Relaxed surfaces of BaGdO3 (R-3c)

Miller indices refer to the conventional cell with roughly a = 6.3 Å, c = 15.1 Å. A slab's termination, or an adsorbate's site, needn't be the most stable one. Unless it was free, the lattice is the bulk crystal's, which may come from another functional.

A (11-20) slab (8 Ba, 8 Gd and 24 O atoms, net moment 52 μB), relaxed in r2SCAN with the first 17 atoms held:
40
Lattice="6.1484 0 0 -0.1494 8.7465 0 0 0 27.2889" pbc="T T F"
Gd 0 0 11.411
Ba 3.037 2.187 11.411
Gd -0.075 4.373 11.411
Ba 2.962 6.56 11.411
O -0.112 6.56 11.81
O 4.409 0.281 12.767
O 1.665 4.092 12.767
O 1.335 0.281 13.166
O 4.739 4.092 13.166
O 2.962 6.56 14.123
Gd 3.074 0 14.522
Ba -0.037 2.187 14.522
Gd 2.999 4.373 14.522
Ba -0.112 6.56 14.522
O 3.037 2.187 14.922
O 1.26 4.654 15.878
O 4.664 8.466 15.878
O 2.962 6.56 7.46
O 3.037 2.187 7.809
Gd 2.975 4.436 8.166
Gd 2.95 8.684 8.166
Ba -0.037 2.187 8.561
Ba -0.112 6.56 8.592
O 1.23 4.505 9.344
O 4.694 8.614 9.344
O 4.429 4.658 9.685
O 1.496 8.462 9.685
O -0.037 2.187 10.882
O 4.322 4.541 16.404
O 1.602 8.579 16.404
Ba 3.037 2.187 17.449
Ba 2.962 6.56 17.435
O -0.037 2.187 17.461
Gd -0.05 4.413 17.579
Gd 5.974 8.707 17.579
O -0.112 6.56 17.945
O 3.966 0.074 18.956
O 2.107 4.299 18.956
O 2.671 0.004 19.186
O 3.403 4.369 19.186

A (10-14) slab (8 Ba, 8 Gd and 24 O atoms, net moment 50 μB), relaxed in r2SCAN with the first 16 atoms held:
40
Lattice="6.2226 0 0 0 8.7477 0 0 0 28.0949" pbc="T T F"
Ba 0 2.029 12.708
O 2.712 2.029 12.708
Gd 3.111 4.216 12.708
Ba 0 6.403 12.708
O 3.511 6.403 12.708
Gd 3.111 8.59 12.708
O 4.867 0.1 14.047
O 1.356 4.474 14.047
O 4.467 3.906 14.442
O 1.755 8.28 14.442
O 0.4 1.977 15.782
Ba 3.111 1.977 15.782
Gd 0 4.164 15.782
Ba 3.111 6.351 15.782
O 5.823 6.351 15.782
Gd 0 8.538 15.782
O 3.081 8.576 7.736
O 4.331 8.666 7.67
O 4.04 4.239 8.721
O 0.354 6.422 9.215
O 0.483 2.012 9.28
Gd 6.187 4.199 9.493
Gd 6.191 8.602 9.586
Ba 3.002 2.108 9.869
Ba 2.978 6.4 9.858
O 4.421 8.712 10.759
O 1.677 4.385 10.947
O 4.796 4.005 11.138
O 1.34 8.411 11.236
O 4.321 8.679 17.153
O 1.629 4.347 17.415
O 4.741 4.026 17.543
O 1.153 8.458 17.898
Ba 6.053 2.04 18.619
Ba 6.068 6.22 18.614
Gd 3.069 8.537 18.857
Gd 3.057 4.167 19.035
O 3.563 6.384 19.288
O 3.487 1.934 19.353
O 0.904 4.136 19.823

A (01-12) slab (12 Ba, 12 Gd and 36 O atoms, net moment 76 μB), relaxed in r2SCAN with the first 28 atoms held:
60
Lattice="6.1484 0 0 0 12.4452 0 0 0 28.9197" pbc="T T F"
O 1.484 4.467 12.273
O 4.558 4.867 12.273
O 1.484 10.69 12.273
O 4.558 11.089 12.273
Gd 0.149 0 12.554
Gd 3.224 3.111 12.554
Gd 0.149 6.223 12.554
Gd 3.224 9.334 12.554
O 1.889 1.356 12.835
O 4.963 1.755 12.835
O 1.889 7.578 12.835
O 4.963 7.978 12.835
Ba 3.261 0 14.741
Ba 0.187 3.111 14.741
O 3.261 3.511 14.741
O 0.187 5.823 14.741
Ba 3.261 6.223 14.741
Ba 0.187 9.334 14.741
O 3.261 9.733 14.741
O 0.187 12.046 14.741
O 4.633 1.356 16.646
O 1.559 1.755 16.646
O 4.633 7.578 16.646
O 1.559 7.978 16.646
Gd 0.224 0 16.927
Gd 3.298 3.111 16.927
Gd 0.224 6.223 16.927
Gd 3.298 9.334 16.927
O 1.683 1.553 7.902
O 4.774 7.793 7.869
Gd 6.069 6.059 8.238
Gd 3.422 9.499 8.226
Gd 0.344 12.284 8.242
Gd 2.993 3.278 8.254
O 4.956 4.246 8.415
O 1.888 5.089 8.4
O 1.472 10.498 8.435
O 4.544 11.296 8.436
O 0.21 0.405 10.308
O 3.264 2.688 10.304
O 0.203 6.648 10.273
O 3.285 8.934 10.276
Ba 3.153 0.016 10.471
Ba 0.032 3.07 10.498
Ba 3.103 6.278 10.489
Ba 0.083 9.303 10.46
O 1.899 4.852 17.443
O 4.974 10.704 17.443
O 4.986 4.553 17.464
O 1.911 11.003 17.464
Ba 3.449 0.136 18.898
Ba 0.374 2.975 18.898
Ba 3.484 5.932 19.038
Ba 0.405 9.626 19.039
O 0.118 0.324 19.128
O 3.193 2.788 19.128
O 0.088 6.752 19.403
O 3.155 8.8 19.402
O 0.061 5.636 20.148
O 3.126 9.916 20.146

A (10-17) slab (12 Ba, 12 Gd and 36 O atoms, net moment 76 μB), relaxed in r2SCAN with the first 22 atoms held:
60
Lattice="6.2226 0 0 -3.1113 13.5279 0 0 0 27.3564" pbc="T T F"
O 1.356 7.823 11.506
Gd 3.111 3.51 11.875
O 1.755 12.725 12.244
Ba 0 5.64 12.372
O 3.511 5.64 12.372
O -1.356 12.082 12.5
Gd 3.111 7.769 12.869
O 1.356 3.457 13.238
Ba 0 9.899 13.366
O 2.712 9.899 13.366
O 4.467 2.814 13.494
Gd 3.111 12.029 13.863
O -1.356 7.716 14.232
O 0.4 0.631 14.36
Ba 3.111 0.631 14.36
O 1.755 7.073 14.487
Gd 0 2.76 14.857
O 1.356 11.976 15.226
O -0.4 4.89 15.354
Ba 3.111 4.89 15.354
O -1.755 11.333 15.481
Gd 0 7.02 15.85
O 0.411 2.199 7.799
Gd -0.019 0.121 7.927
O 1.981 8.537 8.312
O 3.167 9.109 8.254
Ba 2.993 2.044 8.794
Gd 0.036 4.22 8.87
O 4.554 0.068 9.138
O -0.449 6.368 9.051
O -1.769 13.068 9.334
Ba 3.247 6.454 9.667
O 1.846 4.186 9.948
Gd 0.057 8.453 9.915
O 4.836 3.533 10.258
O 0.472 10.565 10.369
Ba 3.106 10.746 10.654
Gd 0.009 12.693 10.812
O -1.797 8.419 11.032
O 2.69 1.4 11.249
Ba -0.029 1.371 11.591
Ba 3.188 9.134 16.307
O 1.801 2.865 16.402
O 0.476 9.162 16.446
O 4.993 2.078 16.734
Gd -0.012 11.372 16.811
Ba 3.183 13.108 17.243
O -0.442 13.521 17.27
O 1.448 6.349 17.619
O -1.558 7.027 17.651
Gd 3.144 2.046 17.833
Ba -0.019 4.155 18.016
O 1.725 10.618 18.05
O -1.457 10.648 18.217
O 3.637 4.14 18.653
Gd 3.126 6.191 18.899
Ba 0.175 8.665 19.045
O 0.021 1.479 19.451
O 1.187 2.036 19.489
O 2.433 7.7 20.207
